Relaxed structures: amorphous SiO2/HfO2 with an oxide layer of 75% Ti and 25% B

Each slab has the added oxide between SiO2 below and HfO2 above. Learned potentials melted, quenched and relaxed it. DFT then relaxed only its middle, for up to 12 steps.

A slab (B2Hf24O111Si24Ti6), relaxed in r2SCAN:
167
Lattice="10.5 0 0 0 10.5 0 0 0 29" pbc="T T F"
O 9.397 2.346 5.284
O 0.727 4.237 5.317
O 8.346 4.826 5.291
Si 9.644 3.925 5.685
O 1.41 1.772 5.753
O 10.32 10.194 5.774
O 6.551 6.678 5.897
O 3.377 3.662 5.961
Si 10.37 1.303 6.069
Si 1.814 3.294 6.164
O 2.364 9.515 6.278
Si 7.235 5.285 6.407
O 4.699 8.564 6.502
O 6.019 4.172 6.552
Si 0.819 9.331 6.729
O 4.219 6.012 6.822
Si 4.443 4.417 6.945
Si 5.361 7.169 6.889
O 0.429 7.787 7.058
O 9.6 4.135 7.272
Si 3.451 9.07 7.407
O 9.992 1.498 7.651
O 1.483 3.366 7.762
O 7.773 5.666 7.917
O 2.749 7.837 8.244
O 0.869 9.965 8.229
Si 0.24 4.218 8.391
Si 1.226 7.245 8.406
O 5.928 7.349 8.417
O 4.053 10.207 8.409
O 4.112 3.984 8.469
O 0.948 5.666 8.502
Si 10.428 0.563 8.904
Si 7.211 6.532 9.139
O 8.962 10.341 9.251
O 6.243 0.583 9.556
Si 4.61 0.482 9.7
O 0.584 7.869 9.746
O 10.063 3.79 9.791
O 3.81 1.891 9.872
O 8.546 7.13 9.887
Si 3.654 3.509 9.96
Si 7.75 0.468 10.145
O 0.361 1.382 10.207
O 6.58 5.577 10.247
O 8.24 1.998 10.448
O 2.204 4.074 10.56
Si 9.758 2.505 10.714
Si 9.963 7.254 10.73
O 4.266 10.112 11.022
O 4.687 4.04 11.075
O 0.205 5.906 11.33
O 7.733 10.095 11.512
Si 5.9 4.986 11.551
Si 1.579 5.095 11.742
O 9.687 8.311 11.91
O 2.778 6.124 12.094
O 9.908 2.688 12.297
O 6.892 4.04 12.414
O 5.358 6.203 12.479
Si 4.441 0.041 12.562
O 5.104 1.523 12.639
Si 8.838 9.513 12.563
O 9.834 0.185 13.068
O 1.289 4.326 13.145
Si 3.924 6.212 13.239
O 2.991 0.023 13.318
O 5.372 9.481 13.322
Ti 6.417 2.555 13.364
Si 9.978 1.7 13.601
O 7.742 1.504 13.872
O 8.069 8.964 13.859
O 3.668 7.583 14.038
O 1.065 1.673 14.117
O 3.954 4.95 14.288
O 0.815 8.281 14.499
Si 2.396 0.892 14.553
Ti 6.485 9.129 14.663
Ti 0.553 4.067 14.79
O 9.573 2.684 14.901
O 3.432 2.032 15.001
O 5.942 3.108 15.072
O 10.154 5.536 15.123
Ti 2.452 8.388 15.113
Ti 4.169 3.588 15.472
O 6.281 7.522 15.541
O 2.274 10.29 15.766
O 6.299 10.453 15.912
Hf 7.858 1.638 16.019
Hf 10.453 7.283 16.03
O 1.857 4.177 16.06
O 8.991 0.041 16.245
O 2.12 7.12 16.325
O 8.55 7.671 16.312
B 7.255 7.374 16.483
O 4.272 4.006 17.278
O 6.446 1.909 17.509
O 0.384 8.952 17.527
O 3.943 9.164 17.639
O 8.87 2.261 17.669
Hf 2.232 5.364 17.727
O 6.854 6.986 17.75
O 3.785 1.204 17.808
O 0.352 6.232 17.828
O 0.525 0.981 17.872
O 3.996 6.375 17.933
Hf 5.555 0.002 17.964
Ti 9.415 10.348 17.98
Hf 2.214 10.363 17.983
Hf 5.683 5.259 18.298
O 7.513 9.9 18.28
O 7.651 4.575 18.508
O 2.054 3.651 18.894
Hf 7.429 2.486 19.182
B 8.765 5.007 19.206
Hf 0.323 2.411 19.289
Hf 3.845 2.555 19.266
Hf 0.465 7.705 19.275
Hf 3.91 7.859 19.306
Hf 7.409 8.137 19.405
O 5.511 3.726 19.543
O 9.32 8.872 19.482
O 2.12 8.956 19.457
O 5.577 9.026 19.536
O 9.579 3.99 19.58
O 5.653 1.196 19.741
O 8.925 6.303 19.688
O 2.149 6.41 19.716
O 2.154 1.214 19.774
O 9.139 1.166 19.795
O 5.645 6.486 19.859
O 0.387 2.344 21.418
O 3.893 2.34 21.416
O 7.393 2.342 21.416
O 0.385 7.595 21.43
O 3.892 7.591 21.428
O 7.393 7.594 21.429
O 0.395 5.068 21.623
O 3.895 5.066 21.619
O 7.396 5.067 21.621
O 0.393 10.315 21.616
O 3.894 10.313 21.613
O 7.395 10.313 21.616
Hf 2.144 0.929 21.899
Hf 5.646 0.928 21.899
Hf 9.143 0.931 21.902
Hf 2.144 6.181 21.913
Hf 5.646 6.18 21.913
Hf 9.144 6.184 21.916
Hf 0.394 3.592 23.005
Hf 3.895 3.591 23.002
Hf 7.395 3.591 23.004
Hf 0.393 8.848 23.012
Hf 3.894 8.847 23.008
Hf 7.394 8.846 23.011
O 2.143 2.298 23.37
O 5.644 2.297 23.371
O 9.143 2.299 23.376
O 2.148 4.739 23.436
O 5.644 4.738 23.435
O 9.146 4.74 23.437
O 2.141 7.552 23.383
O 5.643 7.551 23.385
O 9.141 7.552 23.391
O 2.145 9.994 23.43
O 5.643 9.993 23.431
O 9.144 9.995 23.433

A slab (B2Hf24O111Si24Ti6), relaxed in r2SCAN:
167
Lattice="10.5 0 0 0 10.5 0 0 0 29" pbc="T T F"
O 9.19 0.723 5.283
O 6.332 1.3 5.262
O 3.861 0.31 5.426
O 1.359 10.039 5.509
O 3.289 8.157 5.689
O 3.444 5.372 5.842
Si 7.74 1.018 6.037
Si 4.929 1.329 6.116
Si 2.856 9.693 6.072
Si 10.483 0.13 6.154
O 4.402 2.863 6.196
Si 3.821 6.833 6.468
O 5.456 6.79 6.486
O 1.947 3.514 6.841
Si 3.469 4.04 6.791
O 7.414 4.981 6.755
O 7.447 10.14 6.818
O 8.003 7.577 6.851
O 0.426 1.409 7.024
O 7.867 2.301 7.023
O 9.841 3.925 6.989
O 9.927 9.384 7.027
Si 6.879 6.454 7.18
Si 0.567 2.962 7.415
Si 8.284 3.799 7.451
Si 8.409 9.022 7.456
O 5.157 0.792 7.65
O 3.045 9.826 7.702
O 3.082 6.84 7.947
O 3.98 4.497 8.296
O 5.314 8.679 8.47
Si 4.472 10.071 8.475
O 6.716 6.516 8.799
O 0.556 2.949 9.034
O 8.104 3.951 9.043
O 8.279 9.181 9.048
Si 3.358 5.757 9.133
Si 5.715 7.513 9.58
O 2.044 5.159 9.902
O 4.24 10.42 10.019
O 4.438 6.572 10.09
Si 0.967 3.957 10.254
Si 8.47 4.227 10.569
Si 7.94 9.098 10.633
O 10.053 4.571 10.742
O 6.551 8.215 10.774
O 1.843 0.48 10.966
Si 3.372 0.136 11.35
O 7.879 2.92 11.332
O 7.757 5.498 11.265
O 9.258 8.375 11.259
O 7.647 10.482 11.427
O 9.959 1.356 11.524
O 1.533 3.046 11.47
Si 1.02 1.542 11.867
O 3.969 1.446 12.081
Ti 8.341 1.486 12.262
O 3.349 9.325 12.291
O 4.705 4.049 12.436
O 1.018 7.988 12.745
Si 9.894 8.058 12.709
Si 7.859 5.789 12.861
Si 4.617 2.548 13.042
O 6.425 6.465 13.229
O 9.18 6.678 13.216
O 3.357 6.883 13.191
Ti 4.77 5.722 13.251
Si 2.545 8.296 13.264
O 1.187 1.214 13.44
O 6.097 1.905 13.428
O 8.016 4.35 13.608
O 9.46 9.268 13.682
O 8.917 1.966 14.075
O 3.786 2.618 14.448
O 1.579 3.569 14.828
O 2.548 8.926 14.778
O 4.687 5.102 14.914
O 7.431 10.177 14.985
Ti 6.284 1.029 15.051
Hf 0.231 1.64 15.097
B 2.867 3.209 15.241
Si 8.889 9.487 15.185
Ti 8.183 3.663 15.286
O 4.769 0.274 15.501
O 9.921 0.008 15.889
O 8.047 5.387 15.853
O 8.675 8.042 15.857
O 6.837 2.486 16.145
O 9.833 3.264 16.159
Hf 3.066 10.124 16.246
O 1.99 1.288 16.356
Hf 1.186 4.831 16.432
O 3.106 3.671 16.549
Ti 4.496 5.603 16.637
Si 8.803 6.622 16.587
O 5.619 6.976 16.57
O 10.362 6.246 16.668
O 2.654 6.284 16.71
O 1.563 9.328 17.722
O 5.23 4.356 17.873
O 4.192 9.237 17.864
O 7.373 9.328 17.918
O 4.445 1.605 18.076
O 0.931 3.835 18.067
O 8.079 3.965 18.107
O 8.124 6.719 18.081
Hf 2.493 2.438 18.346
Hf 6.413 2.553 18.294
Hf 2.603 7.672 18.318
Hf 6.252 7.713 18.331
Ti 9.675 2.847 18.404
O 8.326 1.479 18.454
O 0.509 1.452 18.634
O 4.278 6.675 18.701
O 1.544 6.465 19.44
Hf 4.483 -0.001 19.514
Hf 1.026 10.21 19.481
Hf 7.851 10.274 19.501
O 2.688 0.894 19.72
O 6.217 1.003 19.671
Hf 4.705 5.019 19.741
Hf 8.159 5.248 19.676
O 3.093 3.723 19.816
O 6.413 6.216 19.813
O 9.564 3.564 20.037
O 6.28 3.676 20.044
O 2.653 8.87 20.047
O 6.068 8.992 20.029
O 9.716 9.446 19.984
O 9.836 6.207 20.256
B 0.601 6.551 20.375
O 0.963 1.996 21.647
O 4.459 1.997 21.648
O 7.961 1.996 21.648
O 0.963 7.247 21.651
O 4.46 7.246 21.652
O 7.958 7.248 21.652
O 0.96 4.518 21.84
O 4.461 4.519 21.844
O 7.961 4.519 21.842
O 0.96 9.768 21.842
O 4.463 9.771 21.841
O 7.96 9.768 21.845
Hf 2.71 3.4 22.132
Hf 6.21 3.401 22.133
Hf 9.71 3.4 22.132
Hf 6.209 8.649 22.138
Hf 2.711 8.651 22.135
Hf 9.71 8.65 22.136
Hf 0.961 0.735 23.228
Hf 4.462 0.735 23.23
Hf 7.961 0.734 23.231
Hf 0.961 5.984 23.23
Hf 4.46 5.984 23.233
Hf 7.961 5.984 23.231
O 2.709 2.024 23.605
O 6.211 2.018 23.6
O 9.71 2.02 23.601
O 2.71 7.275 23.608
O 6.207 7.27 23.607
O 9.711 7.271 23.605
O 2.708 4.833 23.659
O 6.211 4.829 23.662
O 9.711 4.831 23.66
O 2.712 10.085 23.658
O 6.21 10.078 23.666
O 9.711 10.081 23.663

A slab (B2Hf24O111Si24Ti6), relaxed in r2SCAN:
167
Lattice="10.5 0 0 0 10.5 0 0 0 29" pbc="T T F"
O 3.067 4.83 5.306
O 5.625 4.54 5.426
O 4.667 7.1 5.375
O 2.52 8.545 5.502
O 5.421 1.825 5.687
O 1.335 2.779 5.716
Si 4.436 5.567 5.82
O 0.04 7.7 5.836
O 4.965 9.688 5.819
O 0.708 10.421 5.759
O 9.241 5.176 5.947
Si 4.02 8.399 6.111
O 3.071 0.876 6.207
O 7.597 3.036 6.185
Si 1.106 8.886 6.219
Si 1.522 1.25 6.322
Si 5.995 3.208 6.291
Si 2.011 4.146 6.348
Si 4.64 0.647 6.453
Si 10.241 6.297 6.614
O 1.077 5.396 6.802
Si 8.636 4.002 6.916
O 4.352 5.691 7.441
O 9.753 3.099 7.657
O 2.792 3.655 7.702
O 3.855 8.33 7.74
O 5.402 3.393 7.815
O 1.316 8.785 7.846
O 1.115 1.322 7.867
O 5.012 0.699 8.037
O 9.558 6.74 8.034
O 7.817 4.798 8.072
Si 4.153 4.334 8.3
Si 10.461 2.067 8.675
Si 2.661 8.774 8.763
Si 8.626 5.834 9.002
O 9.504 0.889 9.206
Si 4.811 0.007 9.49
O 7.538 6.981 9.523
O 3.24 10.046 9.546
O 5.84 9.245 9.768
O 0.507 2.995 9.887
O 4.208 4.64 9.856
O 2.453 7.582 9.86
O 9.248 5.014 10.224
Si 7.115 8.348 10.304
O 8.358 9.364 10.366
Si 9.435 0.032 10.572
O 4.923 1.194 10.583
O 1.18 5.424 10.705
Si 0.074 4.271 10.792
O 0.36 9.863 11.002
Si 2.018 6.729 11.153
Si 4.275 4.803 11.45
O 9.042 1.105 11.72
O 6.796 7.81 11.809
O 3.283 5.999 11.891
Si 4.417 1.698 12.04
O 4.156 3.321 12.067
O 5.698 5.335 12.07
O 7.574 3.288 12.184
O 1.223 7.677 12.191
O 10.304 3.688 12.287
Si 0.636 9.171 12.468
O 3.107 0.991 12.577
Si 6.305 6.694 12.829
Ti 9.049 2.506 12.864
O 5.7 1.455 13.011
O 9.63 9.053 13.134
O 3.725 9.302 13.324
O 1.476 10.044 13.512
Ti 6.798 4.097 13.612
O 7.31 10.298 13.583
B 2.871 10.459 13.557
O 7.369 5.834 13.732
O 5.238 7.301 13.823
B 6.355 0.718 13.93
Si 8.849 10.103 14.058
O 9.554 1.101 14.22
Si 4.202 8.331 14.498
O 8.061 3.142 14.628
O 3.235 0.493 14.95
O 5.697 3.715 15.105
O 6.144 1.026 15.255
O 3.05 7.432 15.266
O 9.037 9.76 15.63
O 4.913 9.159 15.719
O 0.819 2.565 15.98
O 8.209 7.288 15.964
Ti 6.797 2.745 16.148
Ti 4.459 0.382 16.208
Hf 10.031 1.14 16.265
O 5.394 6.385 16.4
Ti 3.669 6.577 16.747
Ti 7.128 6.21 16.798
O 8.413 1.816 17.116
O 3.413 1.916 17.207
O 7.283 4.382 17.341
Hf 9.159 8.518 17.253
O 3.202 4.886 17.362
O 0.143 7.213 17.389
O 5.907 1.689 17.529
Hf 1.92 3.193 17.451
O 0.077 10.121 17.535
O 4.133 10.209 18.098
O 7.621 9.766 18.293
O 0.64 4.632 18.438
O 7.482 6.856 18.491
O 3.7 7.191 18.455
O 0.669 1.987 18.721
Hf 7.48 1.351 18.968
Hf 4.364 1.728 19.017
Hf 0.426 6.805 19.234
O 3.063 3.262 19.392
Hf 7.302 4.662 19.446
Hf 3.794 5.127 19.442
O 8.581 3.047 19.539
O 5.965 3.122 19.476
O 9.537 8.359 19.473
O 1.651 8.506 19.491
Hf 0.527 10.271 19.483
Hf 3.682 9.02 19.571
Hf 10.458 3.513 19.833
Hf 7.355 8.574 19.831
O 2.441 0.431 20.047
O 5.493 8.335 20.048
O 5.83 0.601 20.053
O 9.188 0.561 20.082
O 9.297 5.556 20.069
O 5.645 5.661 20.071
O 2.138 5.899 20.139
O 0.452 4.478 21.689
O 3.949 4.476 21.69
O 7.449 4.477 21.688
O 0.451 9.728 21.687
O 3.949 9.726 21.688
O 7.451 9.727 21.685
O 0.452 1.755 21.881
O 3.951 1.754 21.882
O 7.45 1.754 21.881
O 0.451 7.004 21.882
O 3.951 7.003 21.885
O 7.452 7.003 21.881
Hf 2.2 0.641 22.172
Hf 5.7 0.641 22.171
Hf 9.201 0.641 22.17
Hf 2.2 5.89 22.174
Hf 5.701 5.89 22.173
Hf 9.201 5.89 22.172
Hf 0.452 3.226 23.271
Hf 3.951 3.225 23.273
Hf 7.451 3.226 23.272
Hf 0.451 8.477 23.272
Hf 3.952 8.476 23.272
Hf 7.452 8.476 23.269
O 2.198 4.521 23.648
O 5.7 4.522 23.647
O 9.201 4.519 23.645
O 2.199 9.771 23.645
O 5.702 9.772 23.644
O 9.199 9.77 23.642
O 2.202 2.079 23.696
O 5.701 2.08 23.696
O 9.2 2.079 23.695
O 2.201 7.33 23.697
O 5.702 7.331 23.695
O 9.201 7.329 23.697

A slab (B2Hf24O111Si24Ti6), relaxed in r2SCAN:
167
Lattice="10.5 0 0 0 10.5 0 0 0 29" pbc="T T F"
O 4.816 9.271 5.29
O 5.303 1.534 5.417
O 2.946 6.941 5.514
O 7.318 10.379 5.502
O 1.127 8.597 5.605
O 5.71 4.229 5.718
Si 5.718 0.02 5.864
O 1.994 0.681 5.934
O 5.503 6.865 5.998
Si 4.252 7.87 6.006
O 0.053 6.23 6.081
O 7.854 5.862 6.216
Si 1.434 7.113 6.199
O 9.991 10.393 6.208
Si 5.011 2.874 6.299
O 3.381 3.003 6.265
O 0.699 2.908 6.374
Si 1.025 9.971 6.433
Si 8.499 0.38 6.514
O 8.59 2.023 6.491
Si 6.28 5.552 6.505
Si 2.096 2.129 6.69
Si 9.253 5.872 7.049
Si 9.8 2.844 7.221
O 5.594 0.103 7.487
O 3.852 8.416 7.473
O 9.397 4.352 7.587
O 5.571 2.79 7.843
O 1.685 7.072 7.819
O 1.512 9.627 7.963
O 8.112 10.235 7.957
O 6.005 5.307 8.106
O 2.183 1.842 8.294
O 9.069 6.907 8.312
Si 2.499 8.381 8.355
O 10.091 1.973 8.558
Si 6.66 10.375 8.669
Si 5.738 3.947 8.982
Si 0.947 1.748 9.401
O 7.037 1.264 9.621
Si 9.516 6.875 9.846
O 6.55 9.199 9.765
O 10.473 8.179 9.934
O 2.699 8.29 9.947
O 4.511 4.44 9.955
O 0.57 0.398 10.222
O 10.145 5.422 10.184
O 1.107 3.068 10.33
O 6.68 3.671 10.326
Si 7.649 2.309 10.703
O 8.166 7.178 10.659
O 9.089 3.035 10.777
Si 10.413 3.997 10.94
Si 10.404 9.536 10.851
Si 7.48 8.614 11.029
O 8.803 9.66 11.234
Si 5.265 4.455 11.405
Si 2.256 8.151 11.536
O 1.848 6.623 11.959
O 1.006 9.131 11.973
O 7.342 1.938 12.211
O 5.827 5.67 12.194
O 4.705 3.239 12.261
O 6.553 8.273 12.265
O 3.547 8.634 12.331
O 0.404 4.408 12.417
O 5.648 0.111 12.972
Si 0.908 5.831 13.045
O 10.026 6.706 13.23
Si 6.587 1.286 13.471
B 4.711 3.309 13.661
Ti 6.394 6.932 13.664
Ti 4.455 9.406 13.674
O 5.588 2.392 14.229
B 9.361 7.367 14.232
O 8.049 7.534 14.244
O 3.985 4.189 14.31
O 1.583 5.618 14.491
O 5.166 7.922 14.511
O 3.289 10.433 14.554
O 7.518 1.033 14.748
O 6.483 5.487 14.98
O 0.324 0.273 15.194
O 10.135 7.789 15.343
O 2.237 2.619 15.888
Hf 2.143 0.691 15.976
O 9.741 4.646 16.124
Hf 3.311 4.194 16.214
Hf 0.493 6.068 16.168
Hf 6.456 1.702 16.298
Ti 10.315 9.535 16.324
O 5.297 0.01 16.474
O 5.093 3.228 16.567
Ti 6.203 4.877 16.613
O 1.69 9.126 16.613
O 8.556 9.685 16.827
O 7.498 3.312 17.089
O 2.165 5.676 17.24
O 4.657 5.715 17.205
O 0.615 0.726 17.784
O 7.356 5.781 17.828
O 3.326 0.549 18.006
Hf 8.986 4.438 18.008
O 10.126 6.249 18.002
O 6.97 0.717 18.113
Ti 5.177 9.861 18.14
O 3.136 3.555 18.344
O 0.363 3.538 18.389
O 3.909 8.445 18.375
O 10.306 8.941 18.468
O 6.58 8.605 18.56
Hf 1.934 9.462 18.573
Ti 8.329 9.543 18.603
Hf 3.482 6.48 18.829
Si 1.751 3.927 19.093
O 8.76 2.848 19.43
Hf 0.051 1.629 19.483
Hf 7.014 6.777 19.544
O 1.818 7.7 19.508
Hf 3.671 1.835 19.604
Hf 7.039 1.903 19.694
O 5.359 2.878 19.663
Hf 10.33 7.21 19.663
O 5.138 0.265 19.926
O 1.856 5.304 19.924
O 5.167 6.002 19.888
O 8.537 8.131 19.921
O 8.797 0.342 19.952
O 8.721 5.555 20.013
O 1.63 0.203 20.113
O 1.777 2.678 20.155
O 3.482 1.421 21.672
O 6.978 1.417 21.673
O 10.482 1.416 21.678
O 3.484 6.67 21.68
O 6.979 6.667 21.683
O 10.479 6.666 21.682
O 3.477 4.144 21.874
O 6.978 4.143 21.874
O 10.482 4.139 21.873
O 3.478 9.395 21.877
O 6.98 9.389 21.872
O 10.479 9.391 21.869
Hf 1.728 0.007 22.159
Hf 5.231 0.004 22.16
Hf 8.729 0.005 22.159
Hf 1.729 5.255 22.167
Hf 5.228 5.257 22.167
Hf 8.731 5.256 22.165
Hf 3.479 2.667 23.259
Hf 6.977 2.669 23.257
Hf 10.48 2.67 23.26
Hf 3.479 7.92 23.264
Hf 6.98 7.918 23.264
Hf 10.48 7.922 23.261
O 1.737 1.374 23.632
O 5.231 1.374 23.631
O 8.722 1.377 23.629
O 1.736 6.627 23.636
O 5.23 6.624 23.642
O 8.731 6.626 23.638
O 1.727 3.814 23.692
O 5.225 3.814 23.688
O 8.731 3.816 23.685
O 1.725 9.067 23.686
O 5.231 9.064 23.685
O 8.73 9.068 23.685

A slab (B2Hf24O111Si24Ti6), relaxed in r2SCAN:
167
Lattice="10.5 0 0 0 10.5 0 0 0 29" pbc="T T F"
O 3.835 1.949 5.353
O 5.42 7.312 5.351
O 4.566 9.791 5.435
O 7.179 9.641 5.513
O 4.214 4.76 5.599
O 2.009 0.063 5.786
O 0.617 8.298 5.843
O 9.753 10.49 5.844
O 2.869 7.014 5.89
Si 5.799 8.831 5.917
Si 3.579 0.453 5.995
O 0.619 5.64 5.979
Si 4.319 6.324 6.095
O 7.817 1.751 6.202
Si 3.627 3.347 6.198
Si 8.202 0.136 6.325
Si 0.658 9.84 6.34
O 2.006 3.444 6.376
Si 1.352 7.005 6.439
O 9.778 3.491 6.486
Si 0.667 4.243 6.809
Si 8.435 2.931 7.186
O 5.976 8.555 7.51
O 3.978 0.544 7.574
O 4.425 3.103 7.594
O 7.401 4.099 7.709
O 4.625 6.351 7.697
O 0.725 9.852 7.949
O 8.092 10.269 7.919
O 1.272 7.04 8.072
Si 4.677 1.736 8.432
O 0.771 4.534 8.407
Si 5.634 7.336 8.523
O 8.822 2.155 8.553
O 6.238 1.427 8.756
Si 7.788 0.97 8.967
O 6.863 6.361 8.973
Si 7.02 4.739 9.184
Si 0.877 5.942 9.222
Si 1.224 9.627 9.451
O 2.83 9.593 9.589
O 3.756 1.791 9.745
O 5.659 4.068 9.813
O 5.037 8.124 9.815
O 9.961 6.409 9.917
O 0.287 0.256 10.133
O 8.112 4.434 10.37
O 2.001 5.797 10.381
O 0.932 8.327 10.367
O 8.125 0.646 10.508
Si 3.898 8.944 10.645
Si 10.122 7.631 10.992
O 9.096 8.89 11.101
Si 9.491 10.486 11.076
Si 3.767 1.359 11.291
Si 5.228 4.009 11.397
O 4.359 10.317 11.446
O 4.207 5.225 11.62
O 3.318 7.783 11.64
B 7.882 4.269 11.722
Si 2.917 6.195 11.658
O 2.254 1.458 11.875
O 4.673 2.564 11.934
O 6.592 4.295 12.235
O 10.065 0.701 12.41
O 10.378 7.03 12.456
O 8.867 4.102 12.639
Si 1.099 0.955 12.899
O 2.207 5.878 13.093
O 8.136 7.593 13.492
O 1.649 10.078 13.53
O 8.044 9.991 13.608
B 7.454 8.746 13.671
Si 9.648 7.113 13.912
O 0.854 2.132 14.014
O 6.126 8.721 13.989
O 7.994 2.145 14.298
Ti 8.587 3.97 14.484
O 9.579 5.661 14.632
O 4.474 5.266 14.686
Si 8.065 0.63 14.774
O 10.469 8.235 14.826
Hf 2.569 5.52 14.94
Hf 1.929 9.289 15.272
O 3.931 9.565 15.32
Ti 5.578 9.143 15.648
O 9.442 0.325 15.664
O 7.145 4.41 15.674
Ti 0.718 2.365 15.781
O 6.87 0.197 15.859
O 1.959 3.799 15.872
O 2.444 7.267 15.87
O 1.703 0.649 16.13
O 9.537 3.287 16.053
Ti 5.561 5.502 16.08
O 8.226 7.993 16.098
O 5.717 7.288 16.308
Ti 9.567 9.13 16.452
O 0.767 8.915 17.19
O 4.145 5.126 17.322
Hf 7.759 3.6 17.599
O 6.28 2.21 17.658
O 5.927 9.343 17.712
O 3.525 2.191 17.814
O 0.97 2.388 17.762
O 1.286 5.632 17.79
O 6.706 5.508 17.863
Hf 7.376 7.594 17.876
O 3.159 9.285 17.927
Ti 7.245 0.424 17.977
Hf 2.452 3.925 18.05
Hf 2.124 7.514 18.012
O 8.483 9.538 18.048
Hf 2.308 0.606 18.162
O 8.647 1.695 18.27
O 9.039 6.861 18.555
O 9.186 4.085 18.931
O 3.831 7.208 19.14
Hf 4.989 2.232 19.293
Hf 5.144 5.559 19.276
Hf 10.392 5.737 19.318
Hf 4.724 9.114 19.325
Hf 10.244 2.29 19.353
O 3.863 0.473 19.594
O 3.825 4.004 19.573
O 6.425 0.476 19.656
O 1.01 0.67 19.674
O 6.382 3.845 19.729
O 1.128 7.347 19.733
O 6.284 7.49 19.686
O 1.121 3.903 19.762
O 5.166 2.201 21.402
O 10.421 2.185 21.403
O 5.17 5.691 21.402
O 10.425 5.688 21.404
O 5.168 9.189 21.395
O 10.418 9.194 21.397
O 2.445 2.195 21.601
O 7.694 2.195 21.596
O 2.448 5.692 21.598
O 7.7 5.689 21.591
O 2.445 9.194 21.59
O 7.692 9.19 21.601
Hf 1.33 0.443 21.884
Hf 6.582 0.443 21.883
Hf 1.332 3.943 21.889
Hf 6.579 3.943 21.887
Hf 1.332 7.444 21.881
Hf 6.581 7.438 21.883
Hf 3.916 2.195 22.988
Hf 9.166 2.19 22.985
Hf 3.917 5.693 22.987
Hf 9.165 5.689 22.984
Hf 3.916 9.193 22.978
Hf 9.168 9.19 22.983
O 2.769 0.441 23.409
O 5.208 0.445 23.35
O 8.019 0.444 23.41
O 10.459 0.438 23.357
O 2.768 3.946 23.418
O 5.21 3.946 23.361
O 8.018 3.943 23.413
O 10.459 3.938 23.359
O 2.769 7.447 23.408
O 5.21 7.443 23.354
O 8.019 7.436 23.41
O 10.459 7.445 23.351
